Relaxed structures from a DFT study of interstitial H in amorphous Ga-Zn oxide (Ga:Zn = 5:1)

They can include metastable forms and reference structures, such as a clean host or a free molecule. Learned potentials proposed many of the starting structures, and made any amorphous part.

A periodic cell (Ga60HO102Zn12, charge -1), relaxed in r2SCAN:
175
Lattice="12.78 0 0 0 12.78 0 0 0 12.78" pbc="T T T"
O 12.15 0.086 0.026
Zn 9.516 3.881 0.083
Ga 9.966 8.731 0.242
O 6.684 5.247 0.388
O 12.025 5.649 0.382
Ga 0.974 6.18 0.359
O 1.622 4.457 0.593
Ga 7.2 9.263 0.629
O 10.805 10.414 0.61
O 5.003 2.002 0.678
O 8.365 7.81 0.747
O 8.264 2.43 0.789
O 10.995 2.689 0.897
O 0.687 9.472 0.912
O 2.303 12.507 0.927
Ga 0.078 3.319 1.014
Ga 8.074 12.368 1.34
Ga 7.931 6.149 1.357
Ga 0.604 0.111 1.479
Zn 4.027 0.532 1.53
Ga 6.594 2.162 1.535
Zn 4.875 4.365 1.478
O 9.497 5.251 1.463
Ga 4.57 7.549 1.551
O 10.94 8.238 1.809
O 7.819 10.609 1.816
O 6.125 8.411 2.024
O 1.367 6.774 2.052
O 9.578 0.256 2.161
O 0.849 1.89 2.15
Ga 9.679 2.138 2.22
Zn 10.865 6.369 2.168
O 3.368 8.866 2.178
Ga 11.715 9.947 2.249
O 6.824 0.528 2.34
Ga 1.541 8.617 2.268
O 4.353 5.988 2.384
O 12.403 11.858 2.647
O 6.04 3.444 2.735
O 12.619 4.311 2.695
O 4.568 11.972 2.939
O 7.295 6.184 3.105
O 3.818 1.788 3.233
Ga 1.395 5.315 3.186
O 8.732 3.282 3.417
O 0.306 9.198 3.477
Ga 8.556 10.406 3.488
O 10.358 10.629 3.497
Ga 10.855 12.499 3.542
O 11.018 1.699 3.619
Ga 2.074 2.028 3.618
O 2.75 4.245 3.81
Ga 7.152 4.5 3.846
Ga 6.747 7.901 3.757
Ga 12.215 2.995 3.986
Ga 3.88 9.087 3.984
Ga 6.01 12.713 3.962
O 8.442 8.67 4.062
O 10.735 6.592 4.215
Zn 4.208 5.798 4.33
Ga 3.317 12.055 4.282
Ga 4.906 2.737 4.404
O 1.792 0.303 4.45
O 5.576 9.356 4.531
O 7.506 11.63 4.452
O 3.198 7.486 4.572
O 2.687 10.345 4.602
O 6.374 1.615 4.869
O 0.975 2.744 4.94
O 5.513 4.438 4.938
O 0.848 5.64 4.935
Ga 9.422 3.554 5.088
Ga 9.861 7.98 5.069
Ga 0.955 9.819 5.07
O 11.202 3.943 5.279
Ga 11.854 5.679 5.311
O 8.169 4.835 5.447
O 6.261 7.194 5.442
O 10.408 12.449 5.422
O 4.607 12.568 5.493
Ga 2.068 4.197 5.705
O 0.124 11.213 5.848
O 11.232 8.888 5.93
O 3.698 2.618 5.97
Ga 0.856 0.085 6.099
O 9.046 2.154 6.188
O 1.171 8.368 6.228
Ga 7.635 11.388 6.259
O 3.301 5.5 6.352
Ga 2.699 7.265 6.401
Ga 5.668 8.79 6.407
Zn 10.964 10.809 6.416
Ga 7.442 6.189 6.458
Ga 10.444 1.02 6.623
Ga 7.238 1.687 6.552
O 8.906 7.372 6.579
O 8.983 10.231 6.613
Ga 3.926 0.953 6.788
O 12.33 1.312 6.788
Zn 4.938 4.251 6.926
O 6.191 10.494 6.998
O 11.955 6.244 7.064
Ga 12.381 8.039 7.102
O 3.979 8.47 7.067
O 7.26 0.025 7.329
O 2.271 0.14 7.27
O 1.31 4.052 7.422
O 6.361 2.874 7.525
O 6.235 5.621 7.7
Ga 8.444 8.822 7.694
Ga 0.065 2.715 7.911
O 6.736 8.185 8.004
O 11.739 11.389 8.291
O 4.557 0.293 8.405
O 9.933 0.961 8.39
O 11.289 3.578 8.441
Ga 5.806 11.655 8.435
Ga 11.361 5.393 8.597
O 2.132 7.444 8.634
O 1.879 10.321 8.6
O 4.31 3.672 8.747
Ga 3.311 9.038 8.721
O 12.203 8.61 8.807
Ga 2.545 3.726 8.885
Ga 2.916 11.978 8.873
O 9.903 6.403 8.999
Ga 5.826 6.875 9.005
O 1.378 2.293 9.127
Ga 0.149 10.282 9.14
O 4.303 10.659 9.159
Zn 9.653 2.73 9.327
Ga 6.255 3.549 9.285
O 9.165 9.366 9.261
O 8.159 3.989 9.351
Ga 11.005 12.661 9.371
Zn 10.552 8.152 9.736
O 4.58 8.031 9.832
O 7.008 11.406 9.942
Ga 1.398 6.516 9.988
Ga 8.605 5.597 10.099
O 12.402 5.919 10.062
O 5.874 5.445 10.197
O 12.17 0.911 10.303
O 2.192 4.88 10.337
O 2.007 12.504 10.402
H 7.839 6.884 10.535
Ga 8.645 10.625 10.491
Ga 1.237 1.396 10.735
O 6.348 2.316 10.687
O 10.192 11.683 10.743
O 0.007 10.294 11.032
O 9.763 2.057 11.189
O 9.869 4.953 11.319
O 2.849 2.211 11.376
Zn 4.725 1.712 11.515
Ga 4.51 8.898 11.462
Zn 7.911 1.676 11.603
Ga 11.253 6.095 11.583
O 10.838 7.877 11.61
O 2.905 9.782 11.642
Ga 6.173 11.666 11.607
O 1.372 7.331 11.729
O 4.642 12.536 11.813
Ga 11.406 1.645 11.939
Ga 2.612 3.912 11.9
Ga 5.452 5.717 11.917
O 0.249 2.586 12.037
Ga 1.193 9.211 11.987
Ga 11.522 11.318 12.026
Zn 2.878 11.771 11.995
O 8.535 9.761 12.069
O 5.831 9.926 12.263
O 7.589 12.616 12.372
O 4.194 4.546 12.479
O 4.683 7.365 12.498

A periodic cell (Ga60HO102Zn12, charge -1), relaxed in HSE06:
175
Lattice="12.78 0 0 0 12.78 0 0 0 12.78" pbc="T T T"
O 12.142 0.073 0.02
Zn 9.527 3.902 0.099
Ga 9.956 8.747 0.234
O 6.662 5.263 0.396
O 11.984 5.718 0.387
Ga 0.941 6.181 0.367
O 1.574 4.455 0.554
Ga 7.2 9.273 0.633
O 10.822 10.411 0.594
O 5.019 1.994 0.685
O 8.349 7.81 0.713
O 8.263 2.436 0.792
O 10.999 2.693 0.892
O 0.69 9.449 0.906
O 2.304 12.498 0.921
Ga 0.096 3.271 1.022
Ga 8.075 12.372 1.345
Ga 7.913 6.162 1.355
Ga 0.603 0.088 1.46
Zn 4.016 0.547 1.54
Ga 6.599 2.164 1.549
Zn 4.887 4.388 1.491
O 9.47 5.26 1.485
Ga 4.58 7.561 1.55
O 10.902 8.263 1.815
O 7.826 10.614 1.817
O 6.13 8.422 2.03
O 0.859 1.856 2.145
O 1.364 6.763 2.055
O 9.578 0.264 2.159
Ga 9.681 2.142 2.215
Zn 10.838 6.393 2.164
O 3.363 8.852 2.191
Ga 11.705 9.953 2.246
O 6.832 0.53 2.348
Ga 1.537 8.605 2.263
O 4.373 6.011 2.392
O 12.398 11.855 2.636
O 6.042 3.445 2.741
O 12.639 4.285 2.683
O 4.564 11.996 2.953
O 7.288 6.191 3.106
O 3.798 1.817 3.236
Ga 1.383 5.311 3.194
O 8.726 3.274 3.416
O 0.311 9.206 3.468
Ga 8.555 10.409 3.49
O 10.35 10.644 3.486
Ga 10.856 12.506 3.529
O 11.026 1.704 3.603
Ga 2.056 1.982 3.63
O 2.756 4.29 3.835
Ga 7.143 4.507 3.846
Ga 6.746 7.904 3.764
Ga 12.209 3.003 3.989
Ga 3.873 9.07 3.992
Ga 6.012 12.719 3.964
O 8.438 8.677 4.069
O 10.73 6.599 4.222
Zn 4.194 5.79 4.329
Ga 3.324 12.039 4.3
Ga 4.894 2.736 4.421
O 1.798 0.282 4.474
O 5.564 9.341 4.538
O 7.497 11.623 4.455
O 3.194 7.481 4.588
O 2.689 10.334 4.601
O 6.362 1.612 4.875
O 0.978 2.751 4.919
O 5.51 4.434 4.942
O 0.821 5.625 4.933
Ga 9.407 3.547 5.082
Ga 9.852 7.979 5.074
Ga 0.959 9.807 5.066
O 11.184 3.945 5.266
Ga 11.836 5.676 5.315
O 8.166 4.838 5.439
O 6.269 7.199 5.447
O 10.435 12.457 5.412
O 4.607 12.566 5.5
Ga 2.066 4.208 5.701
O 11.224 8.884 5.928
O 0.138 11.194 5.856
O 3.7 2.605 5.978
Ga 0.858 0.063 6.12
O 9.046 2.147 6.181
O 1.167 8.357 6.227
Ga 7.623 11.385 6.259
O 3.286 5.505 6.377
Ga 2.705 7.269 6.41
Ga 5.662 8.785 6.414
Zn 10.967 10.808 6.408
Ga 7.444 6.191 6.456
Ga 10.452 1.022 6.614
Ga 7.235 1.684 6.553
O 8.903 7.375 6.584
O 8.976 10.238 6.611
Ga 3.923 0.944 6.792
O 12.34 1.311 6.783
Zn 4.948 4.265 6.938
O 6.19 10.491 7.004
O 11.955 6.243 7.063
Ga 12.376 8.037 7.092
O 3.972 8.48 7.069
O 7.263 0.024 7.323
O 2.273 0.132 7.282
O 1.317 4.031 7.415
O 6.368 2.872 7.528
O 6.265 5.626 7.718
Ga 8.433 8.832 7.685
Ga 0.075 2.707 7.911
O 6.735 8.189 7.991
O 11.755 11.385 8.29
O 4.558 0.276 8.399
O 9.956 0.957 8.379
O 11.31 3.582 8.446
Ga 5.806 11.645 8.442
Ga 11.39 5.393 8.603
O 1.892 10.318 8.613
O 4.313 3.666 8.744
O 2.139 7.457 8.667
Ga 3.324 9.032 8.732
O 12.199 8.616 8.789
Ga 2.551 3.721 8.88
Ga 2.923 11.97 8.879
O 9.931 6.393 9.002
Ga 5.885 6.873 9.039
O 1.378 2.297 9.132
Ga 0.161 10.274 9.135
O 4.307 10.652 9.166
Zn 9.669 2.722 9.321
Ga 6.258 3.535 9.288
O 8.167 3.974 9.342
O 9.149 9.364 9.255
Ga 11.018 12.655 9.362
Zn 10.55 8.162 9.716
O 4.616 8.033 9.835
O 7.014 11.407 9.945
Ga 1.405 6.516 10.005
Ga 8.604 5.591 10.052
O 12.405 5.923 10.079
O 5.866 5.423 10.214
O 12.178 0.896 10.302
O 2.193 4.877 10.325
H 7.778 6.903 10.347
O 2.024 12.509 10.404
Ga 8.648 10.623 10.486
Ga 1.249 1.393 10.732
O 6.356 2.313 10.689
O 10.202 11.672 10.725
O 0.023 10.287 11.026
O 9.777 2.066 11.187
O 9.812 5.016 11.348
O 2.857 2.225 11.366
Zn 4.732 1.708 11.525
Ga 4.523 8.898 11.46
Zn 7.921 1.68 11.614
Ga 11.227 6.127 11.577
O 10.815 7.903 11.594
O 2.915 9.771 11.647
Ga 6.186 11.666 11.611
O 1.37 7.324 11.741
O 4.657 12.531 11.805
Ga 11.412 1.632 11.931
Ga 2.606 3.919 11.893
Ga 5.43 5.713 11.922
O 0.26 2.546 12.046
Ga 1.204 9.204 11.986
Ga 11.53 11.309 12.008
Zn 2.898 11.765 11.991
O 8.534 9.784 12.074
O 5.839 9.928 12.262
O 7.592 12.618 12.381
O 4.164 4.567 12.507
O 4.691 7.372 12.502

A periodic cell (Ga60HO102Zn12, charge -1), relaxed in r2SCAN:
175
Lattice="12.78 0 0 0 12.78 0 0 0 12.78" pbc="T T T"
O 12.193 0.122 0.022
Ga 9.934 8.749 0.131
Zn 9.51 3.908 0.19
O 11.954 5.636 0.272
Ga 0.889 6.205 0.315
O 1.689 4.542 0.468
O 6.744 5.223 0.451
Ga 7.19 9.274 0.63
O 10.749 10.429 0.599
O 8.347 7.808 0.678
O 5.024 2.265 0.768
O 8.262 2.392 0.796
O 11.006 2.7 0.899
O 0.699 9.509 0.893
Ga 0.143 3.342 0.967
O 2.28 12.491 1.034
Zn 4.93 4.293 1.27
Ga 7.961 6.18 1.428
Ga 8.087 12.345 1.361
Ga 0.584 0.119 1.511
Zn 4.085 0.503 1.547
O 9.505 5.256 1.582
Ga 4.585 7.528 1.555
Ga 6.635 2.195 1.653
O 10.97 8.225 1.668
O 7.836 10.59 1.831
O 1.303 6.788 2.02
O 6.139 8.376 2.046
O 0.844 1.903 2.148
O 9.562 0.252 2.197
Ga 9.724 2.128 2.234
O 4.316 5.887 2.215
Zn 10.894 6.399 2.175
Ga 1.531 8.631 2.244
O 3.368 8.801 2.233
Ga 11.678 9.924 2.227
O 6.742 0.468 2.271
O 12.683 4.331 2.629
O 12.372 11.84 2.634
O 6.04 3.476 2.812
O 4.56 11.916 2.971
O 3.814 1.776 3.231
Ga 1.418 5.357 3.198
O 7.263 6.179 3.151
O 8.731 3.239 3.416
O 0.288 9.189 3.457
Ga 8.542 10.389 3.535
O 10.353 10.602 3.504
Ga 10.854 12.481 3.544
O 11.056 1.69 3.609
Ga 2.07 1.934 3.619
O 2.787 4.314 3.848
Ga 6.759 7.899 3.809
Ga 12.251 3.011 3.924
Ga 7.134 4.508 3.91
O 8.482 8.616 3.97
Ga 3.881 9.012 4.047
Ga 6 12.642 3.982
Zn 4.239 5.731 4.179
O 10.796 6.636 4.179
Ga 3.304 11.97 4.305
O 1.775 0.23 4.448
Ga 4.883 2.742 4.423
O 7.511 11.608 4.516
O 3.282 7.372 4.624
O 5.585 9.338 4.554
O 2.665 10.261 4.636
O 6.365 1.578 4.787
O 0.995 2.733 4.891
O 0.852 5.623 4.947
O 5.482 4.454 5.003
Ga 9.442 3.544 5.069
Ga 9.883 8.006 5.067
Ga 0.908 9.728 5.095
O 11.216 3.951 5.212
Ga 11.855 5.691 5.305
O 10.441 12.44 5.413
O 8.136 4.758 5.507
O 6.325 7.208 5.519
O 4.577 12.558 5.5
Ga 2.108 4.167 5.705
O 11.354 8.848 5.889
O 0.137 11.152 5.902
O 3.647 2.602 5.966
Ga 0.858 0.032 6.105
O 9.077 2.14 6.179
O 1.205 8.283 6.244
Zn 10.961 10.752 6.32
Ga 7.272 1.61 6.421
O 9.025 10.045 6.414
Ga 7.705 11.301 6.367
O 3.291 5.435 6.544
Ga 7.54 6.216 6.512
Ga 2.769 7.212 6.472
O 9.029 7.282 6.526
Ga 5.756 8.832 6.453
Ga 10.477 1.003 6.619
Ga 3.91 0.946 6.784
O 12.363 1.264 6.815
Zn 5.034 4.422 7.005
O 6.122 10.582 7.008
O 11.893 6.195 7.084
Ga 12.404 7.977 7.142
O 4.046 8.456 7.1
O 7.32 0.029 7.315
O 2.265 0.106 7.283
O 6.238 2.725 7.369
O 1.293 4.007 7.397
O 6.359 5.703 7.856
Ga 8.793 8.767 7.869
Ga 0.102 2.658 7.962
O 6.936 8.341 7.977
O 4.543 0.356 8.427
O 9.964 0.89 8.374
O 11.272 3.478 8.427
O 11.601 11.254 8.365
Ga 5.772 11.696 8.475
Ga 11.213 5.303 8.553
O 2.148 7.46 8.639
O 1.825 10.329 8.648
Ga 3.296 9.054 8.716
H 9.736 10.781 8.698
Ga 2.6 3.783 8.798
O 4.421 3.751 8.882
O 12.242 8.464 8.886
O 8.785 10.756 8.889
Ga 2.864 11.991 8.9
O 9.604 6.05 8.961
Ga 6.037 7.132 9.01
O 1.499 2.292 9.115
Ga 6.146 2.912 9.176
Ga 0.089 10.179 9.158
O 4.241 10.686 9.167
Zn 9.651 2.601 9.29
Ga 11.061 12.667 9.407
O 7.944 3.595 9.456
Zn 10.273 8.148 9.558
O 4.639 8.07 9.832
Ga 1.231 6.559 9.909
O 12.253 5.861 10.012
Ga 8.377 5.256 10.064
O 6.728 11.607 10.105
O 12.232 0.984 10.247
O 2.137 4.951 10.2
O 6.833 6.283 10.492
O 2.099 12.583 10.486
O 6.27 1.906 10.696
Ga 8.503 11.071 10.692
Ga 1.291 1.476 10.762
O 10.229 11.881 10.889
O 0 10.321 11.047
O 9.777 2.074 11.189
O 2.849 2.338 11.445
O 9.588 5.051 11.449
O 10.692 7.888 11.43
Ga 11.093 6.104 11.511
Ga 4.527 8.949 11.46
Zn 7.947 1.647 11.642
Zn 4.646 1.772 11.691
O 1.278 7.349 11.668
O 2.905 9.798 11.662
Ga 2.724 4.114 11.763
Ga 6.015 11.77 11.776
Ga 11.419 1.655 11.925
Ga 5.703 5.91 11.915
O 0.237 2.619 12.016
Ga 1.186 9.215 11.966
O 8.48 9.755 11.954
O 4.428 4.632 12.086
Ga 11.552 11.342 12.074
Zn 2.807 11.766 12.103
O 7.679 12.506 12.346
O 4.566 12.631 12.336
O 5.777 9.991 12.351
O 4.749 7.427 12.497

A periodic cell (Ga60HO102Zn12, charge -1), relaxed in HSE06:
175
Lattice="12.78 0 0 0 12.78 0 0 0 12.78" pbc="T T T"
O 12.186 0.111 0.025
Ga 9.927 8.76 0.134
Zn 9.528 3.926 0.212
O 11.934 5.683 0.278
Ga 0.875 6.199 0.32
O 1.665 4.535 0.446
O 6.736 5.242 0.448
Ga 7.186 9.286 0.637
O 10.767 10.425 0.588
O 8.335 7.822 0.679
O 5.038 2.265 0.774
O 8.265 2.397 0.796
O 11.012 2.699 0.895
O 0.702 9.485 0.89
Ga 0.162 3.302 0.975
O 2.279 12.483 1.026
Zn 4.944 4.298 1.269
Ga 7.946 6.197 1.427
Ga 8.087 12.35 1.367
Ga 0.586 0.103 1.502
Zn 4.08 0.507 1.546
O 9.487 5.278 1.589
Ga 4.589 7.53 1.554
Ga 6.644 2.196 1.661
O 10.945 8.246 1.681
O 7.836 10.597 1.835
O 1.3 6.775 2.023
O 0.858 1.878 2.143
O 6.134 8.384 2.052
O 9.561 0.256 2.197
Ga 9.73 2.126 2.229
O 4.325 5.894 2.213
Zn 10.875 6.42 2.177
Ga 1.525 8.617 2.244
O 3.361 8.785 2.239
Ga 11.673 9.93 2.227
O 6.752 0.474 2.281
O 12.693 4.304 2.62
O 12.371 11.838 2.63
O 6.048 3.475 2.814
O 4.559 11.933 2.976
O 7.251 6.188 3.148
O 3.803 1.791 3.235
Ga 1.399 5.347 3.201
O 8.736 3.235 3.405
O 0.295 9.196 3.454
Ga 8.542 10.393 3.537
O 10.347 10.615 3.494
Ga 10.856 12.485 3.537
O 11.066 1.689 3.594
Ga 2.062 1.917 3.626
Ga 6.758 7.908 3.812
Ga 12.244 3.015 3.93
O 2.775 4.329 3.856
Ga 7.122 4.518 3.906
O 8.477 8.624 3.98
Ga 3.879 9.009 4.044
Ga 6.001 12.645 3.983
Zn 4.226 5.728 4.172
O 10.791 6.638 4.187
Ga 3.307 11.967 4.309
Ga 4.88 2.735 4.434
O 1.781 0.225 4.465
O 7.503 11.601 4.517
O 3.285 7.377 4.629
O 5.575 9.332 4.56
O 2.668 10.261 4.628
O 6.358 1.573 4.794
O 0.995 2.739 4.88
O 0.828 5.61 4.942
O 5.473 4.449 4.997
Ga 9.426 3.538 5.058
Ga 9.875 8.001 5.072
Ga 0.917 9.725 5.093
O 11.197 3.953 5.2
Ga 11.838 5.688 5.311
O 10.466 12.444 5.407
O 8.127 4.757 5.492
O 6.323 7.214 5.514
O 4.576 12.555 5.498
Ga 2.101 4.177 5.7
O 11.341 8.843 5.889
O 0.149 11.141 5.909
O 3.655 2.59 5.971
Ga 0.859 0.021 6.117
O 9.079 2.131 6.164
O 1.201 8.278 6.242
Zn 10.962 10.75 6.321
Ga 7.273 1.605 6.423
O 9.017 10.05 6.415
Ga 7.693 11.296 6.366
O 3.277 5.441 6.541
Ga 7.526 6.212 6.501
Ga 2.771 7.218 6.466
O 9.013 7.273 6.52
Ga 5.747 8.83 6.454
Ga 10.483 1.005 6.612
Ga 3.907 0.932 6.781
O 12.369 1.269 6.808
Zn 5.026 4.417 7.003
O 6.122 10.575 7.016
O 11.886 6.198 7.084
Ga 12.398 7.979 7.136
O 4.04 8.456 7.105
O 7.322 0.024 7.304
O 2.264 0.102 7.289
O 6.26 2.73 7.374
O 1.306 3.99 7.392
O 6.35 5.71 7.846
Ga 8.786 8.761 7.856
Ga 0.104 2.66 7.954
O 6.929 8.336 7.969
O 4.542 0.334 8.416
O 9.984 0.902 8.365
O 11.289 3.492 8.43
O 11.609 11.259 8.371
Ga 5.769 11.682 8.484
Ga 11.225 5.312 8.563
O 2.146 7.471 8.659
Ga 3.295 9.051 8.72
O 1.829 10.33 8.655
H 9.732 10.773 8.7
Ga 2.601 3.772 8.8
O 4.42 3.737 8.871
O 12.239 8.478 8.87
O 8.786 10.769 8.89
Ga 2.869 11.985 8.901
O 9.62 6.049 8.982
Ga 6.042 7.131 9.008
O 1.486 2.299 9.119
Ga 6.159 2.923 9.174
Ga 0.095 10.182 9.156
O 4.239 10.678 9.173
Zn 9.666 2.607 9.294
Ga 11.057 12.666 9.406
O 7.955 3.606 9.454
Zn 10.274 8.16 9.556
O 4.649 8.07 9.834
Ga 1.244 6.556 9.923
O 12.26 5.875 10.02
Ga 8.386 5.259 10.072
O 6.73 11.609 10.111
O 2.143 4.947 10.194
O 12.238 0.961 10.256
O 6.827 6.269 10.485
O 2.114 12.588 10.482
O 6.277 1.929 10.695
Ga 8.506 11.065 10.688
Ga 1.297 1.472 10.757
O 10.232 11.871 10.883
O 0.011 10.313 11.046
O 9.789 2.056 11.182
O 2.857 2.346 11.427
O 10.671 7.896 11.433
O 9.596 5.049 11.453
Ga 11.086 6.12 11.508
Ga 4.532 8.95 11.457
Zn 7.954 1.65 11.65
Zn 4.656 1.776 11.697
O 1.283 7.342 11.677
O 2.91 9.789 11.666
Ga 2.723 4.114 11.759
Ga 6.026 11.77 11.782
Ga 11.424 1.642 11.922
Ga 5.697 5.916 11.911
O 0.247 2.588 12.026
Ga 1.193 9.207 11.967
O 8.477 9.771 11.964
O 4.416 4.65 12.093
Ga 11.558 11.337 12.062
Zn 2.823 11.764 12.096
O 5.781 9.992 12.346
O 4.577 12.632 12.332
O 7.675 12.512 12.358
O 4.759 7.436 12.499

A periodic cell (Ga60HO102Zn12, charge -1), relaxed in r2SCAN:
175
Lattice="12.78 0 0 0 12.78 0 0 0 12.78" pbc="T T T"
O 12.105 0.087 0.012
O 5.635 10.022 0.123
Zn 9.409 3.875 0.157
O 12.102 5.377 0.199
Ga 0.96 6.182 0.315
Ga 9.927 8.702 0.258
O 6.828 5.229 0.388
O 1.78 4.522 0.476
O 10.758 10.381 0.638
O 5.015 2.326 0.711
O 8.264 2.376 0.81
Ga 7.176 9.275 0.801
O 10.975 2.713 0.86
Ga 0.07 3.469 0.893
O 8.358 7.842 0.886
O 0.742 9.514 0.854
O 2.242 12.577 0.948
Zn 4.963 4.32 1.202
Ga 8.105 12.33 1.369
Ga 0.55 0.169 1.466
Zn 4.064 0.484 1.531
O 9.584 5.309 1.468
Ga 7.977 6.156 1.459
Ga 4.619 7.616 1.457
Ga 6.604 2.199 1.614
O 11.032 8.197 1.766
O 7.935 10.59 1.901
O 1.305 6.802 2.012
O 4.361 5.945 2.081
O 3.383 8.876 2.133
O 9.549 0.272 2.227
O 6.697 0.454 2.184
O 0.787 1.942 2.159
Ga 9.724 2.149 2.241
O 6.118 8.372 2.217
Ga 1.554 8.646 2.216
Zn 10.842 6.412 2.339
Ga 11.708 9.942 2.268
O 12.68 4.386 2.636
O 12.384 11.868 2.616
O 6.077 3.517 2.771
O 4.528 11.934 3.01
O 3.838 1.8 3.2
Ga 1.445 5.371 3.188
O 7.345 6.169 3.194
O 8.792 3.328 3.448
O 0.345 9.238 3.454
Ga 10.881 12.504 3.548
O 11.055 1.718 3.596
Ga 2.084 1.911 3.564
Ga 8.594 10.403 3.611
O 10.403 10.613 3.553
O 2.839 4.354 3.807
Ga 12.297 3.001 3.869
Ga 7.194 4.485 3.926
Ga 6.799 7.895 3.882
Ga 3.956 9.113 3.91
Ga 6.022 12.668 3.911
Zn 4.319 5.732 4.031
O 8.511 8.646 4.126
O 10.765 6.604 4.317
Ga 4.927 2.733 4.409
O 3.344 7.419 4.413
Ga 3.367 12.034 4.432
O 1.813 0.251 4.458
O 7.474 11.595 4.455
O 5.584 9.444 4.624
O 6.448 1.615 4.675
O 2.741 10.296 4.66
O 1.048 2.755 4.851
O 0.921 5.677 4.949
O 5.535 4.462 4.986
Ga 9.496 3.613 5.12
Ga 0.971 9.824 5.078
O 11.294 3.942 5.221
Ga 9.927 8.011 5.178
Ga 11.94 5.667 5.349
O 10.491 12.487 5.402
O 8.209 4.866 5.545
O 6.273 7.245 5.529
O 4.695 12.643 5.549
Ga 2.189 4.125 5.674
O 0.186 11.225 5.892
O 3.731 2.642 5.981
O 11.314 8.907 6.004
Ga 0.93 0.099 6.14
O 9.118 2.221 6.233
Ga 2.761 7.216 6.175
O 1.203 8.3 6.152
Ga 7.393 1.331 6.312
Ga 7.659 11.722 6.343
O 3.297 5.481 6.443
Zn 10.994 10.833 6.415
Ga 7.492 6.282 6.516
Ga 5.612 8.982 6.459
Ga 10.496 1.036 6.615
O 8.972 10.424 6.599
O 8.921 7.498 6.679
O 12.371 1.307 6.83
Ga 4.223 1.025 6.946
Zn 4.964 4.47 6.931
O 3.949 8.369 7.046
O 11.897 6.229 7.107
O 6.269 10.712 7.116
Ga 12.486 8.003 7.18
O 2.384 0.201 7.266
O 6.145 2.196 7.351
O 1.343 4.009 7.369
Ga 8.403 9.049 7.665
O 6.314 5.683 7.826
Ga 0.087 2.726 7.936
O 6.698 8.379 7.954
O 11.643 11.352 8.305
O 9.854 0.824 8.36
O 11.236 3.529 8.412
O 4.631 0.213 8.598
Ga 11.2 5.357 8.576
O 1.845 7.485 8.629
Ga 3.088 8.928 8.647
O 1.64 10.287 8.594
O 4.447 3.672 8.733
O 4.003 10.543 8.744
Ga 2.611 3.73 8.803
O 11.998 8.525 8.849
Ga 5.665 11.393 8.769
Ga 2.759 11.93 8.801
H 8.266 12.514 8.939
O 9.623 6.217 9.011
Ga 5.87 7.095 8.973
O 1.431 2.318 9.123
Ga 6.179 2.831 9.073
O 7.946 3.645 9.224
Ga 12.734 10.187 9.191
Zn 9.634 2.595 9.269
O 9.042 9.336 9.332
O 7.67 11.905 9.411
Ga 11.01 12.641 9.411
Zn 10.329 8.017 9.746
O 4.486 7.999 9.804
Ga 8.349 5.268 9.982
Ga 1.223 6.492 9.976
O 12.228 5.85 10.052
O 12.181 0.966 10.241
O 2.188 4.928 10.189
O 6.837 6.306 10.412
O 2.074 12.563 10.427
O 5.895 10.572 10.486
Ga 8.602 10.679 10.55
Ga 1.286 1.457 10.746
O 6.325 1.957 10.664
O 10.23 11.651 10.794
O 9.749 1.972 11.136
O 12.772 10.258 11.07
O 2.902 2.342 11.33
O 9.587 4.905 11.335
Ga 4.754 9.168 11.326
Zn 7.945 1.522 11.622
Zn 4.691 1.73 11.64
Ga 11.081 5.954 11.591
O 10.667 7.731 11.622
O 2.996 9.844 11.576
O 1.31 7.339 11.69
Ga 2.794 4.094 11.764
Ga 11.405 1.641 11.916
Ga 5.76 5.981 11.892
Ga 1.304 9.235 11.944
O 0.254 2.566 12.023
O 4.473 4.712 12.023
Ga 6.018 11.611 12.033
O 8.431 9.714 12.076
Ga 11.532 11.274 12.076
Zn 2.833 11.793 12.052
O 4.963 7.572 12.419
O 7.63 12.476 12.362
O 4.586 12.655 12.358
